Relaxed surfaces of CaNi4O8 (R-3m)

Miller indices refer to the conventional cell with roughly a = 5.7 Å, c = 16.7 Å. A slab's termination, or an adsorbate's site, needn't be the most stable one. Unless it was free, the lattice is the bulk crystal's, which may come from another functional.

A (0001) slab with H added as an adsorbate (4 Ca, 1 H, 16 Ni and 32 O atoms, net moment 1 μB), relaxed in r2SCAN+U with the first 17 atoms held:
53
Lattice="5.6616 0 0 0 9.8063 0 0 0 26.1842" pbc="T T F"
Ca 5.651 0.064 6.567
O 1.338 0.791 8.046
O 4.305 0.792 8.046
O 5.654 8.285 8.02
O 5.653 3.253 8.101
O 2.823 3.357 8.087
O 1.495 5.665 8.064
O 4.15 5.663 8.063
O 2.822 8.199 8.072
Ni 1.417 4.098 9.031
Ni 4.228 4.098 9.031
Ni 2.823 6.521 9.007
Ni 5.655 6.513 9.037
Ni 2.822 1.668 9.105
Ni 5.653 1.663 9.078
Ni 1.419 8.987 9.052
Ni 4.227 8.987 9.053
O 5.652 4.806 10.043
O 2.823 4.92 9.974
O 1.493 7.425 10.023
O 4.156 7.425 10.022
O 2.823 9.689 10.046
O 5.654 9.796 10.005
O 1.299 2.502 10.065
O 4.346 2.505 10.066
Ca 5.657 3.326 11.834
Ca 2.824 8.14 11.844
O 0.002 1.729 13.598
O 2.836 1.74 13.605
O 1.321 4.004 13.651
O 4.337 4.003 13.65
O 5.661 6.461 13.702
O 2.831 6.59 13.658
O 1.488 8.825 13.653
O 4.162 8.829 13.659
Ni 0 9.774 14.547
Ni 1.412 2.43 14.598
Ni 4.254 2.43 14.6
Ni 2.831 4.862 14.648
Ni 2.831 9.727 14.606
Ni 0 4.859 14.677
Ni 4.222 7.25 14.666
Ni 1.436 7.251 14.664
O 1.481 0.827 15.61
O 4.195 0.833 15.617
O 2.831 3.125 15.636
O 0.002 3.196 15.611
O 1.325 5.7 15.652
O 4.339 5.698 15.651
O 2.827 7.949 15.672
O 5.659 7.953 15.71
H 0.001 7.364 16.48
Ca 2.837 1.559 17.073

A (0001) slab with H added as an adsorbate (4 Ca, 1 H, 16 Ni and 32 O atoms, net moment 1 μB), relaxed in r2SCAN+U with the first 17 atoms held:
53
Lattice="5.6616 0 0 0 9.8063 0 0 0 26.1842" pbc="T T F"
Ca 5.651 0.064 6.567
O 1.338 0.791 8.046
O 4.305 0.792 8.046
O 5.654 8.285 8.02
O 5.653 3.253 8.101
O 2.823 3.357 8.087
O 1.495 5.665 8.064
O 4.15 5.663 8.063
O 2.822 8.199 8.072
Ni 1.417 4.098 9.031
Ni 4.228 4.098 9.031
Ni 2.823 6.521 9.007
Ni 5.655 6.513 9.037
Ni 2.822 1.668 9.105
Ni 5.653 1.663 9.078
Ni 1.419 8.987 9.052
Ni 4.227 8.987 9.053
O 5.653 4.808 10.043
O 2.823 4.919 9.976
O 1.49 7.422 10.018
O 4.158 7.423 10.018
O 2.823 9.684 10.047
O 5.654 9.797 10.003
O 1.297 2.505 10.07
O 4.348 2.508 10.072
Ca 0 3.362 11.837
Ca 2.816 8.075 11.848
O 1.539 9.036 13.53
O 2.809 1.679 13.649
O 5.646 1.778 13.623
O 4.136 8.912 13.596
O 1.302 4.051 13.701
O 4.316 4.055 13.658
O 5.572 6.452 13.709
O 2.79 6.622 13.683
Ni 0 9.778 14.529
Ni 1.385 2.46 14.63
Ni 4.238 2.457 14.617
Ni 1.378 7.382 14.629
Ni 2.831 9.795 14.563
Ni 2.82 4.915 14.666
Ni 5.591 4.889 14.697
Ni 4.228 7.349 14.664
O 1.477 0.85 15.604
O 4.19 0.85 15.596
O 5.632 3.224 15.632
O 5.646 8.097 15.586
O 2.859 8.271 15.594
O 2.818 3.147 15.671
O 4.294 5.773 15.669
O 1.238 5.672 15.766
H 0.813 5.962 16.581
Ca 2.848 1.519 17.08

A (0001) slab with H added as an adsorbate (4 Ca, 1 H, 16 Ni and 32 O atoms, net moment 1 μB), relaxed in r2SCAN+U with the first 17 atoms held:
53
Lattice="5.6616 0 0 0 9.8063 0 0 0 26.1842" pbc="T T F"
Ca 5.651 0.064 6.567
O 1.338 0.791 8.046
O 4.305 0.792 8.046
O 5.654 8.285 8.02
O 5.653 3.253 8.101
O 2.823 3.357 8.087
O 1.495 5.665 8.064
O 4.15 5.663 8.063
O 2.822 8.199 8.072
Ni 1.417 4.098 9.031
Ni 4.228 4.098 9.031
Ni 2.823 6.521 9.007
Ni 5.655 6.513 9.037
Ni 2.822 1.668 9.105
Ni 5.653 1.663 9.078
Ni 1.419 8.987 9.052
Ni 4.227 8.987 9.053
O 5.652 4.806 10.043
O 2.823 4.92 9.975
O 1.492 7.424 10.022
O 4.159 7.423 10.02
O 2.822 9.687 10.045
O 5.654 9.796 10.004
O 1.298 2.503 10.067
O 4.346 2.507 10.066
Ca 5.657 3.333 11.848
Ca 2.838 8.111 11.832
O 2.912 1.58 13.593
O 5.606 1.796 13.629
O 4.283 4.071 13.649
O 1.488 8.932 13.608
O 4.116 8.933 13.616
O 1.23 4.122 13.684
O 5.587 6.577 13.707
O 2.764 6.655 13.678
Ni 2.813 0.009 14.585
Ni 5.627 0.014 14.558
Ni 1.352 2.494 14.609
Ni 4.204 2.479 14.614
Ni 2.78 4.929 14.643
Ni 1.35 7.414 14.644
Ni 5.54 4.933 14.679
Ni 4.193 7.378 14.669
O 1.472 0.855 15.605
O 4.139 0.88 15.616
O 2.774 3.191 15.633
O 5.61 8.121 15.614
O 2.766 8.212 15.601
O 5.461 3.369 15.684
O 1.206 5.834 15.713
O 4.243 5.816 15.657
H 0.736 6.133 16.508
Ca 2.777 1.641 17.075

A (0001) slab with H added as an adsorbate (4 Ca, 1 H, 16 Ni and 32 O atoms, net moment 3 μB), relaxed in r2SCAN+U with the first 17 atoms held:
53
Lattice="5.6616 0 0 0 9.8063 0 0 0 26.1842" pbc="T T F"
Ca 5.651 0.064 6.567
O 1.338 0.791 8.046
O 4.305 0.792 8.046
O 5.654 8.285 8.02
O 5.653 3.253 8.101
O 2.823 3.357 8.087
O 1.495 5.665 8.064
O 4.15 5.663 8.063
O 2.822 8.199 8.072
Ni 1.417 4.098 9.031
Ni 4.228 4.098 9.031
Ni 2.823 6.521 9.007
Ni 5.655 6.513 9.037
Ni 2.822 1.668 9.105
Ni 5.653 1.663 9.078
Ni 1.419 8.987 9.052
Ni 4.227 8.987 9.053
O 5.653 4.807 10.042
O 2.823 4.919 9.974
O 1.494 7.425 10.023
O 4.157 7.425 10.02
O 2.824 9.686 10.046
O 5.654 9.797 10.004
O 1.297 2.503 10.067
O 4.345 2.504 10.067
Ca 5.646 3.33 11.823
Ca 2.836 8.119 11.853
O 2.757 1.52 13.617
O 0.017 1.756 13.622
O 1.386 4.004 13.588
O 3.054 6.525 13.57
O 4.169 8.905 13.647
O 4.361 4.141 13.654
O 0.059 6.519 13.699
O 1.522 8.9 13.671
Ni 0.007 0.001 14.603
Ni 1.434 2.444 14.583
Ni 4.282 2.456 14.59
Ni 0.096 4.9 14.645
Ni 2.929 4.91 14.56
Ni 4.302 7.304 14.643
Ni 2.845 9.758 14.636
Ni 1.502 7.302 14.651
O 2.868 3.223 15.545
O 1.547 5.653 15.534
O 1.503 0.866 15.65
O 0.153 3.315 15.63
O 4.428 5.748 15.634
O 2.916 8.131 15.609
O 4.166 0.818 15.672
O 5.607 8.095 15.737
H 5.417 7.813 16.636
Ca 2.856 1.727 17.059

A (0001) slab with H added as an adsorbate (4 Ca, 1 H, 16 Ni and 32 O atoms, net moment 1 μB), relaxed in r2SCAN+U with the first 17 atoms held:
53
Lattice="5.6616 0 0 0 9.8063 0 0 0 26.1842" pbc="T T F"
Ca 5.651 0.064 6.567
O 1.338 0.791 8.046
O 4.305 0.792 8.046
O 5.654 8.285 8.02
O 5.653 3.253 8.101
O 2.823 3.357 8.087
O 1.495 5.665 8.064
O 4.15 5.663 8.063
O 2.822 8.199 8.072
Ni 1.417 4.098 9.031
Ni 4.228 4.098 9.031
Ni 2.823 6.521 9.007
Ni 5.655 6.513 9.037
Ni 2.822 1.668 9.105
Ni 5.653 1.663 9.078
Ni 1.419 8.987 9.052
Ni 4.227 8.987 9.053
O 5.652 4.806 10.045
O 2.823 4.92 9.975
O 1.491 7.424 10.019
O 4.159 7.423 10.018
O 2.823 9.688 10.045
O 5.654 9.796 10.004
O 1.297 2.503 10.069
O 4.347 2.506 10.069
Ca 5.649 3.34 11.848
Ca 2.832 8.103 11.828
O 5.627 1.764 13.647
O 4.268 3.976 13.634
O 2.795 6.657 13.648
O 5.642 6.69 13.644
O 1.49 8.955 13.602
O 4.1 8.973 13.612
O 2.786 1.664 13.676
O 1.285 4.036 13.705
Ni 2.797 0.001 14.603
Ni 4.22 2.451 14.64
Ni 2.824 4.922 14.627
Ni 5.596 4.928 14.647
Ni 1.378 7.427 14.623
Ni 4.232 7.387 14.639
Ni 5.624 9.804 14.577
Ni 1.357 2.459 14.655
O 1.456 0.845 15.641
O 4.132 0.841 15.643
O 4.307 5.814 15.6
O 5.636 8.117 15.606
O 2.798 8.219 15.593
O 5.607 3.137 15.675
O 2.79 3.175 15.68
O 1.312 5.886 15.691
H 0.89 6.176 16.51
Ca 2.8 1.588 17.111

A (0001) slab (4 Ca, 16 Ni and 32 O atoms, net moment 2 μB), relaxed in r2SCAN+U with the first 17 atoms held:
52
Lattice="5.6616 0 0 0 9.8063 0 0 0 26.1842" pbc="T T F"
Ca 5.651 0.064 6.567
O 1.338 0.791 8.046
O 4.305 0.792 8.046
O 5.654 8.285 8.02
O 5.653 3.253 8.101
O 2.823 3.357 8.087
O 1.495 5.665 8.064
O 4.15 5.663 8.063
O 2.822 8.199 8.072
Ni 1.417 4.098 9.031
Ni 4.228 4.098 9.031
Ni 2.823 6.521 9.007
Ni 5.655 6.513 9.037
Ni 2.822 1.668 9.105
Ni 5.653 1.663 9.078
Ni 1.419 8.987 9.052
Ni 4.227 8.987 9.053
O 5.653 4.803 10.046
O 2.823 4.919 9.974
O 1.492 7.425 10.02
O 4.158 7.424 10.018
O 2.823 9.691 10.041
O 5.654 9.796 10.004
O 1.297 2.504 10.069
O 4.347 2.506 10.071
Ca 5.654 3.316 11.842
Ca 2.83 8.131 11.832
O 2.753 1.522 13.633
O 0.011 1.752 13.642
O 2.87 6.608 13.595
O 1.513 8.888 13.621
O 4.154 8.898 13.62
O 1.417 4.017 13.652
O 4.328 4.121 13.664
O 0.037 6.501 13.673
Ni 1.431 2.424 14.622
Ni 4.271 2.425 14.625
Ni 2.886 4.892 14.59
Ni 1.451 7.308 14.617
Ni 4.283 7.31 14.621
Ni 0.001 9.747 14.599
Ni 2.827 9.742 14.611
Ni 0.058 4.889 14.651
O 1.488 5.686 15.544
O 1.483 0.833 15.634
O 2.862 3.133 15.625
O 0.126 3.308 15.641
O 4.319 5.715 15.568
O 0.037 8.003 15.589
O 2.859 8.123 15.572
O 4.155 0.745 15.664
Ca 2.855 1.58 17.102

A (0001) slab with H2O added as an adsorbate (8 Ca, 2 H, 32 Ni and 65 O atoms, net moment 2 μB), relaxed in r2SCAN+U with the first 34 atoms held:
107
Lattice="5.6616 9.8063 0 -5.6616 9.8063 0 0 0 26.1842" pbc="T T F"
Ca -0.007 0.13 6.558
Ca -0.001 9.902 6.615
O -0.002 8.27 8.038
O -0.006 18.134 7.988
O -0.004 3.269 8.088
O -1.548 5.682 8.052
O 1.541 5.684 8.055
O -2.859 8.206 8.065
O 2.85 8.206 8.073
O -4.308 10.616 8.055
O -1.353 10.562 8.1
O 1.345 10.562 8.107
O 4.297 10.614 8.058
O -2.801 13.195 8.088
O -0.003 13.218 8.068
O 2.794 13.194 8.088
O -1.396 15.541 8.1
O 1.386 15.54 8.097
Ni -1.446 4.115 9.022
Ni 1.437 4.115 9.023
Ni -2.862 6.536 9.004
Ni -0.004 6.508 9.025
Ni 2.854 6.536 9.009
Ni -4.25 9.01 9.037
Ni 4.241 9.009 9.043
Ni -1.398 13.935 9.049
Ni 1.391 13.935 9.049
Ni -0.004 1.689 9.077
Ni -1.428 8.96 9.074
Ni 1.419 8.959 9.081
Ni -2.815 11.492 9.121
Ni -0.003 11.472 9.13
Ni 2.808 11.491 9.125
Ni -0.004 16.36 9.053
O -0.002 0.016 9.999
O -0.005 4.811 10.025
O -2.831 4.945 9.98
O 2.824 4.943 9.982
O -4.25 7.418 9.987
O -1.539 7.377 10.016
O 1.532 7.376 10.022
O 4.245 7.416 9.99
O -1.317 2.526 10.055
O 1.304 2.527 10.06
O -0.008 9.619 10.086
O -2.849 9.676 10.056
O 2.84 9.672 10.065
O -1.326 12.385 10.09
O 1.324 12.387 10.091
O -0.004 14.656 10.086
Ca -0.032 3.328 11.828
Ca -2.841 8.114 11.824
Ca 2.84 8.105 11.857
Ca 0.007 13.14 11.856
O 0.015 1.737 13.618
O -2.852 6.621 13.592
O -4.151 8.917 13.619
O -1.531 8.922 13.606
O 1.526 8.911 13.605
O 4.162 8.89 13.622
O 2.971 11.334 13.602
O -0.04 11.581 13.64
O -1.418 4.014 13.653
O 1.295 4.027 13.662
O -0.027 6.505 13.681
O 2.825 6.618 13.651
O -2.839 11.447 13.672
O -1.332 13.852 13.686
O 1.373 13.879 13.694
O 0 16.315 13.71
Ni 1.389 2.45 14.624
Ni -0.04 4.896 14.648
Ni -1.436 7.332 14.611
Ni 1.386 7.328 14.64
Ni -2.837 9.78 14.599
Ni -0.002 9.771 14.563
Ni 2.851 9.754 14.594
Ni 1.425 12.237 14.604
Ni 4.252 12.212 14.611
Ni -1.428 12.274 14.643
Ni 2.811 14.697 14.596
Ni 1.41 17.137 14.634
Ni -0.003 19.566 14.592
Ni 2.808 4.926 14.67
Ni -0.012 14.721 14.695
Ni -1.41 17.13 14.663
O -1.458 5.716 15.541
O -0.011 3.245 15.596
O 1.266 5.756 15.609
O -0.037 8.055 15.571
O 2.813 8.148 15.588
O -2.835 8.174 15.56
O 1.502 10.616 15.589
O 4.178 10.64 15.633
O -4.172 10.653 15.634
O -1.497 10.652 15.627
O 2.87 12.923 15.624
O 1.417 15.535 15.588
O -1.327 15.571 15.645
O 0.015 17.857 15.606
O -2.872 12.971 15.663
O -0.134 13.121 15.686
Ca -2.818 11.411 17.128
H 0.459 12.961 17.078
Ca 2.729 11.397 17.16
O 1 12.871 17.945
H 1.265 13.787 18.086

A (0001) slab with H2O added as an adsorbate (8 Ca, 2 H, 32 Ni and 65 O atoms, net moment 2 μB), relaxed in r2SCAN+U with the first 34 atoms held:
107
Lattice="5.6616 9.8063 0 -5.6616 9.8063 0 0 0 26.1842" pbc="T T F"
Ca -0.007 0.13 6.558
Ca -0.001 9.902 6.615
O -0.002 8.27 8.038
O -0.006 18.134 7.988
O -0.004 3.269 8.088
O -1.548 5.682 8.052
O 1.541 5.684 8.055
O -2.859 8.206 8.065
O 2.85 8.206 8.073
O -4.308 10.616 8.055
O -1.353 10.562 8.1
O 1.345 10.562 8.107
O 4.297 10.614 8.058
O -2.801 13.195 8.088
O -0.003 13.218 8.068
O 2.794 13.194 8.088
O -1.396 15.541 8.1
O 1.386 15.54 8.097
Ni -1.446 4.115 9.022
Ni 1.437 4.115 9.023
Ni -2.862 6.536 9.004
Ni -0.004 6.508 9.025
Ni 2.854 6.536 9.009
Ni -4.25 9.01 9.037
Ni 4.241 9.009 9.043
Ni -1.398 13.935 9.049
Ni 1.391 13.935 9.049
Ni -0.004 1.689 9.077
Ni -1.428 8.96 9.074
Ni 1.419 8.959 9.081
Ni -2.815 11.492 9.121
Ni -0.003 11.472 9.13
Ni 2.808 11.491 9.125
Ni -0.004 16.36 9.053
O -0.003 0.016 9.998
O -0.006 4.815 10.022
O -2.831 4.944 9.981
O 2.823 4.944 9.982
O -4.248 7.418 9.987
O -1.537 7.376 10.012
O 1.53 7.375 10.022
O 4.243 7.416 9.993
O -1.316 2.528 10.058
O 1.302 2.53 10.063
O -0.007 9.618 10.088
O -2.848 9.678 10.052
O 2.84 9.67 10.068
O -1.326 12.384 10.087
O 1.326 12.385 10.088
O -0.003 14.654 10.088
Ca -0.035 3.363 11.841
Ca -2.801 8.138 11.828
Ca 0.008 13.112 11.844
Ca 2.817 8.092 11.859
O -0.081 1.789 13.618
O -2.826 6.63 13.588
O -4.132 8.927 13.573
O -1.478 8.906 13.601
O 4.131 8.927 13.626
O -2.66 11.372 13.574
O 0.063 11.552 13.646
O -1.445 4.055 13.708
O 1.254 4.084 13.655
O -0.005 6.518 13.712
O 2.826 6.626 13.661
O 1.529 8.921 13.65
O 2.825 11.435 13.711
O -1.289 13.836 13.658
O 1.416 13.838 13.703
O 0.001 16.32 13.688
Ni 0.006 19.59 14.546
Ni 1.409 2.46 14.557
Ni 2.823 4.91 14.642
Ni -1.425 7.345 14.628
Ni -4.237 7.353 14.604
Ni -2.798 9.79 14.56
Ni 0.009 9.769 14.608
Ni 2.836 9.766 14.632
Ni -1.378 12.238 14.609
Ni 2.817 14.727 14.632
Ni -0.049 4.924 14.69
Ni 1.397 7.327 14.673
Ni 1.421 12.252 14.673
Ni 4.219 12.269 14.666
Ni 0.02 14.715 14.667
Ni -1.396 17.139 14.651
O -2.84 8.18 15.546
O -4.148 10.644 15.536
O -1.461 5.759 15.59
O 1.289 5.751 15.637
O -0.026 8.054 15.61
O 2.84 8.167 15.602
O -1.491 10.652 15.62
O 4.193 10.657 15.645
O -2.792 12.946 15.588
O 0.018 13.065 15.621
O -1.299 15.566 15.61
O 1.427 15.562 15.565
O 0.029 17.881 15.57
O -0.139 3.321 15.677
O 1.497 10.653 15.676
O 2.807 12.964 15.723
H 0.371 3.089 17.049
Ca -2.951 11.438 17.128
Ca 2.881 11.376 17.168
O 0.833 2.909 17.961
H 0.986 3.807 18.278
